Relaxed surfaces of Ca5Zn3 (I4/mcm)

Miller indices refer to the conventional cell with roughly a = 7.9 Å, c = 15.3 Å. A slab's termination, or an adsorbate's site, needn't be the most stable one. Unless it was free, the lattice is the bulk crystal's, which may come from another functional.

A (001) slab with OH added as an adsorbate (Ca20HOZn12), relaxed in RPBE with the first 17 atoms held:
34
Lattice="7.9955 0 0 0 7.9955 0 0 0 30.6666" pbc="T T F"
Zn 0 0 7.034
Ca 2.646 1.455 7.958
Ca 6.54 2.646 7.958
Ca 1.455 5.349 7.958
Ca 5.349 6.54 7.958
Zn 4.93 0.947 10.146
Zn 0.947 3.066 10.146
Zn 7.048 4.93 10.146
Zn 3.066 7.048 10.146
Ca 0 0 10.162
Ca 3.998 3.998 10.405
Ca 2.61 1.316 12.48
Ca 6.68 2.61 12.48
Ca 1.316 5.386 12.48
Ca 5.386 6.68 12.48
Zn 3.998 3.998 14.021
Zn 0 0 14.146
Ca 5.312 1.382 15.71
Ca 1.396 2.675 15.665
Ca 6.602 5.328 15.67
Ca 2.697 6.624 15.678
Ca 0.019 0.043 17.776
Zn 0.96 4.959 17.831
Zn 7.086 3.073 18.036
Ca 4.039 3.986 17.999
Zn 3.039 0.927 18.128
Zn 4.939 7.038 18.065
Ca 5.465 1.27 20.217
Ca 6.817 5.453 20.262
Ca 2.412 6.456 20.335
Ca 1.36 2.804 20.35
Zn 4.273 3.953 21.101
O 0.829 4.962 21.365
H 0.823 4.946 22.34

A (001) slab with OH added as an adsorbate (Ca20HOZn12), relaxed in RPBE with the first 17 atoms held:
34
Lattice="7.9955 0 0 0 7.9955 0 0 0 30.6666" pbc="T T F"
Zn 0 0 7.034
Ca 2.646 1.455 7.958
Ca 6.54 2.646 7.958
Ca 1.455 5.349 7.958
Ca 5.349 6.54 7.958
Zn 4.93 0.947 10.146
Zn 0.947 3.066 10.146
Zn 7.048 4.93 10.146
Zn 3.066 7.048 10.146
Ca 0 0 10.162
Ca 3.998 3.998 10.405
Ca 2.61 1.316 12.48
Ca 6.68 2.61 12.48
Ca 1.316 5.386 12.48
Ca 5.386 6.68 12.48
Zn 3.998 3.998 14.021
Zn 0 0 14.146
Ca 5.359 1.37 15.699
Ca 1.37 2.636 15.699
Ca 6.625 5.359 15.699
Ca 2.636 6.625 15.699
Ca 0 0 17.951
Zn 3.085 0.939 17.988
Zn 7.056 3.085 17.988
Ca 3.998 3.998 17.99
Zn 0.939 4.91 17.988
Zn 4.91 7.056 17.988
Ca 5.493 1.334 20.18
Ca 1.334 2.503 20.18
Ca 6.662 5.493 20.18
Ca 2.503 6.662 20.18
O 0 0 20.411
Zn 3.998 3.998 21.117
H 0 0 21.387
